Relaxed structures: R-3m B6P(01-12) on P63/mmc MoTe2(0001)

2 cells of B6P(01-12) on 6 of MoTe2(0001), with [2-1-10] along [1-100]; the film is strained by +2.8% and +1.6% in the plane and −0.7% along its normal. The learned potential PET-MAD placed the film on the substrate, for up to three pairs of terminations. DFT then relaxed up to 6 Å on each side of the interface, with the rest of the substrate held and the rest of the film rigid, and the same atoms of each slab alone.

The interface (120 B, 24 Mo, 20 P and 48 Te atoms), relaxed in r2SCAN+rVV10:
212
Lattice="0 6.1415 0 -10.6375 0 0 0 0 60.48" pbc="T T F"
Te -8.87 1.024 7.815
Te -5.324 1.024 7.815
Te -1.778 1.024 7.815
Te -7.097 4.094 7.815
Te -3.551 4.094 7.815
Te -0.005 4.094 7.815
Mo -7.099 2.048 9.604
Mo -3.553 2.048 9.604
Mo -0.007 2.048 9.604
Mo -8.871 5.119 9.604
Mo -5.326 5.119 9.604
Mo -1.78 5.119 9.604
Te -8.87 1.024 11.398
Te -5.325 1.024 11.398
Te -1.779 1.024 11.398
Te -7.098 4.094 11.398
Te -3.552 4.094 11.398
Te -0.006 4.094 11.398
Te -7.092 2.047 14.876
Te -3.546 2.047 14.876
Te 0 2.047 14.876
Te -8.865 5.118 14.876
Te -5.319 5.118 14.876
Te -1.773 5.118 14.876
Mo -8.865 1.024 16.671
Mo -5.319 1.024 16.671
Mo -1.773 1.024 16.671
Mo -7.092 4.094 16.671
Mo -3.546 4.094 16.671
Mo 0 4.094 16.671
Te -7.092 2.047 18.467
Te -3.546 2.047 18.467
Te 0 2.047 18.467
Te -8.865 5.118 18.467
Te -5.319 5.118 18.467
Te -1.773 5.118 18.467
Te -8.865 1.024 21.996
Te -5.319 1.024 21.996
Te -1.773 1.024 21.996
Te -7.092 4.094 21.996
Te -3.546 4.094 21.996
Te 0 4.094 21.996
Mo -7.092 2.047 23.791
Mo -3.546 2.047 23.791
Mo 0 2.047 23.791
Mo -8.865 5.118 23.791
Mo -5.319 5.118 23.791
Mo -1.773 5.118 23.791
Te -8.865 1.024 25.586
Te -5.319 1.024 25.586
Te -1.773 1.024 25.586
Te -7.092 4.094 25.586
Te -3.546 4.094 25.586
Te 0 4.094 25.586
Te -7.079 2.009 29.024
Te -3.547 2.076 28.985
Te -8.857 5.106 29.006
Te -1.725 5.227 29.028
Te -10.603 2.129 29.242
Te -5.305 5.055 29.192
Mo -5.278 1.12 30.841
Mo -7.267 3.973 30.84
Mo -3.324 4.021 30.821
Mo -8.715 0.879 30.883
Mo -1.905 1.077 30.876
Mo -10.61 4.37 30.924
Te -5.22 5.066 32.435
Te -10.515 2.117 32.489
Te -7.048 1.868 32.683
Te -1.791 5.312 32.705
Te -3.633 2.099 32.784
Te -8.868 5.109 32.854
B -1.019 0.309 34.691
B -6.353 0.592 34.686
B -10.276 1.317 34.762
B -4.815 1.321 34.843
B -10.102 5.759 34.827
B -4.939 5.779 34.765
P -2.031 3.509 35.241
P -7.357 3.557 35.255
B -1.065 1.854 35.651
B -6.281 1.975 35.733
B -0.948 5.083 35.731
B -6.373 5.209 35.655
B -3.728 0.421 35.986
B -9.041 0.518 35.986
B -1.977 0.382 36.162
B -7.294 0.535 36.167
B -10.072 1.927 36.416
B -4.747 5.151 36.412
B -4.67 1.893 36.472
B -9.979 5.181 36.469
P -9.002 3.537 36.77
P -3.686 3.537 36.763
B -6.175 1.444 37.399
B -0.897 1.409 37.366
B -0.851 5.622 37.395
B -6.211 5.654 37.369
B -4.691 0.443 37.496
B -10.011 0.488 37.491
B -8.176 3.527 38.503
B -2.856 3.541 38.498
B -6.655 2.586 38.624
B -1.359 2.572 38.606
B -6.673 4.494 38.609
B -1.335 4.482 38.622
P -9.149 0.473 39.207
P -3.83 0.456 39.209
B -8.153 2.112 39.55
B -2.834 2.112 39.55
B -8.155 4.955 39.55
B -2.836 4.955 39.55
B -5.583 3.535 39.835
B -0.265 3.535 39.835
B -9.136 3.533 40.03
B -3.817 3.533 40.03
B -6.567 2.112 40.32
B -1.249 2.112 40.32
B -6.565 4.958 40.321
B -1.247 4.958 40.321
P -5.574 0.465 40.657
P -0.255 0.465 40.657
B -8.051 2.576 41.254
B -2.733 2.576 41.254
B -8.055 4.49 41.253
B -2.736 4.49 41.253
B -6.56 3.535 41.367
B -1.241 3.535 41.367
B -10.015 0.464 42.365
B -4.696 0.464 42.365
B -8.522 1.423 42.48
B -3.203 1.423 42.48
B -8.525 5.646 42.479
B -3.207 5.646 42.479
P -5.679 3.533 43.072
P -0.361 3.533 43.072
B -10.011 1.884 43.414
B -4.692 1.884 43.414
B -10.009 5.183 43.414
B -4.69 5.183 43.414
B -7.44 0.464 43.7
B -2.121 0.464 43.7
B -5.674 0.462 43.894
B -0.355 0.462 43.894
B -8.422 1.888 44.185
B -3.103 1.888 44.185
B -8.424 5.182 44.184
B -3.105 5.182 44.184
P -7.43 3.536 44.521
P -2.111 3.536 44.521
B -9.911 1.419 45.118
B -4.592 1.419 45.118
B -9.908 5.647 45.119
B -4.589 5.647 45.119
B -8.416 0.464 45.232
B -3.097 0.464 45.232
B -6.552 3.535 46.23
B -1.234 3.535 46.23
B -10.382 2.575 46.344
B -5.063 2.575 46.344
B -10.378 4.493 46.345
B -5.059 4.493 46.345
P -7.536 0.462 46.937
P -2.217 0.462 46.937
B -6.547 2.112 47.279
B -1.228 2.112 47.279
B -6.548 4.955 47.279
B -1.23 4.955 47.279
B -9.296 3.535 47.564
B -3.977 3.535 47.564
B -7.53 3.533 47.759
B -2.211 3.533 47.759
B -10.28 2.112 48.049
B -4.962 2.112 48.049
B -10.278 4.958 48.05
B -4.96 4.958 48.05
P -9.28 0.463 48.376
P -3.961 0.463 48.376
B -6.442 2.57 48.979
B -1.124 2.57 48.979
B -6.444 4.496 48.979
B -1.125 4.496 48.979
B -10.27 3.535 49.084
B -4.952 3.535 49.084
B -8.409 0.463 50.086
B -3.09 0.463 50.086
B -6.902 1.418 50.208
B -1.583 1.418 50.208
B -6.903 5.647 50.209
B -1.585 5.647 50.209
P -9.444 3.533 50.806
P -4.126 3.533 50.806
B -8.407 1.932 51.1
B -3.088 1.932 51.1
B -8.406 5.135 51.103
B -3.087 5.135 51.103
B -5.793 0.461 51.422
B -0.474 0.461 51.422
B -9.398 0.463 51.585
B -4.08 0.463 51.585
B -6.768 1.956 51.913
B -1.449 1.956 51.913
B -6.767 5.11 51.915
B -1.448 5.11 51.915
P -5.714 3.532 52.405
P -0.396 3.532 52.405
B -8.231 1.272 52.661
B -2.912 1.272 52.661
B -8.231 5.795 52.664
B -2.912 5.795 52.664
B -6.84 0.463 52.782
B -1.521 0.463 52.782

The strained slab of R-3m B6P(01-12) alone (120 B and 20 P atoms), relaxed in r2SCAN+rVV10:
140
Lattice="0 6.1415 0 -10.6375 0 0 0 0 32" pbc="T T F"
B -6.219 0.478 6.977
B -0.901 0.478 6.977
B -10.165 1.273 7.115
B -4.846 1.273 7.114
B -10.165 5.824 7.114
B -4.847 5.824 7.114
P -7.384 3.549 7.352
P -2.066 3.549 7.352
B -6.307 1.968 7.853
B -0.988 1.968 7.853
B -6.307 5.13 7.853
B -0.988 5.129 7.853
B -9.002 0.478 8.22
B -3.683 0.478 8.22
B -7.278 0.478 8.357
B -1.959 0.478 8.357
B -9.994 1.946 8.681
B -4.675 1.947 8.681
B -9.994 5.15 8.681
B -4.676 5.151 8.681
P -8.947 3.549 8.969
P -3.628 3.549 8.969
B -6.173 1.437 9.573
B -0.854 1.437 9.573
B -6.173 5.66 9.573
B -0.854 5.66 9.573
B -9.997 0.478 9.71
B -4.679 0.478 9.71
B -8.145 3.549 10.704
B -2.826 3.549 10.704
B -6.642 2.593 10.814
B -1.323 2.593 10.814
B -6.642 4.505 10.815
B -1.323 4.505 10.815
P -9.128 0.478 11.414
P -3.809 0.477 11.414
B -8.127 2.127 11.752
B -2.808 2.127 11.752
B -8.129 4.969 11.752
B -2.81 4.969 11.752
B -5.558 3.549 12.037
B -0.239 3.549 12.037
B -9.11 3.547 12.232
B -3.791 3.547 12.232
B -6.542 2.126 12.522
B -1.223 2.126 12.522
B -6.54 4.973 12.523
B -1.221 4.973 12.523
P -5.548 0.479 12.859
P -0.229 0.479 12.859
B -8.025 2.591 13.457
B -2.707 2.591 13.457
B -8.029 4.505 13.456
B -2.71 4.505 13.456
B -6.534 3.549 13.57
B -1.215 3.549 13.57
B -9.989 0.478 14.568
B -4.67 0.478 14.568
B -8.496 1.437 14.683
B -3.177 1.437 14.683
B -8.499 5.66 14.682
B -3.181 5.66 14.682
P -5.653 3.547 15.274
P -0.335 3.547 15.274
B -9.985 1.898 15.617
B -4.666 1.898 15.617
B -9.983 5.197 15.617
B -4.665 5.197 15.617
B -7.414 0.478 15.902
B -2.095 0.478 15.902
B -5.648 0.476 16.097
B -0.329 0.476 16.097
B -8.396 1.902 16.388
B -3.077 1.902 16.388
B -8.398 5.197 16.387
B -3.079 5.197 16.387
P -7.404 3.55 16.724
P -2.085 3.55 16.724
B -9.885 1.434 17.32
B -4.566 1.434 17.32
B -9.882 5.661 17.321
B -4.563 5.661 17.321
B -8.39 0.478 17.434
B -3.071 0.478 17.434
B -6.527 3.549 18.432
B -1.208 3.549 18.432
B -10.356 2.589 18.546
B -5.037 2.589 18.546
B -10.352 4.508 18.547
B -5.033 4.508 18.547
P -7.51 0.476 19.139
P -2.191 0.476 19.139
B -6.521 2.127 19.481
B -1.202 2.127 19.481
B -6.523 4.969 19.482
B -1.204 4.969 19.482
B -9.27 3.549 19.767
B -3.951 3.549 19.767
B -7.504 3.547 19.961
B -2.185 3.547 19.961
B -10.254 2.126 20.251
B -4.936 2.126 20.251
B -10.252 4.973 20.252
B -4.934 4.973 20.252
P -9.254 0.477 20.578
P -3.935 0.477 20.578
B -6.416 2.584 21.181
B -1.098 2.584 21.181
B -6.418 4.51 21.181
B -1.099 4.51 21.181
B -10.245 3.549 21.287
B -4.926 3.549 21.287
B -8.383 0.477 22.288
B -3.064 0.477 22.288
B -6.876 1.433 22.41
B -1.557 1.433 22.41
B -6.877 5.661 22.412
B -1.559 5.661 22.412
P -9.418 3.547 23.008
P -4.1 3.547 23.008
B -8.381 1.946 23.303
B -3.062 1.946 23.303
B -8.38 5.149 23.306
B -3.061 5.149 23.306
B -5.767 0.476 23.624
B -0.449 0.476 23.624
B -9.372 0.478 23.787
B -4.054 0.478 23.787
B -6.742 1.97 24.115
B -1.423 1.97 24.115
B -6.741 5.125 24.117
B -1.422 5.125 24.117
P -5.688 3.546 24.607
P -0.37 3.546 24.607
B -8.205 1.286 24.864
B -2.886 1.286 24.864
B -8.205 5.809 24.866
B -2.886 5.809 24.866
B -6.814 0.477 24.985
B -1.495 0.477 24.985
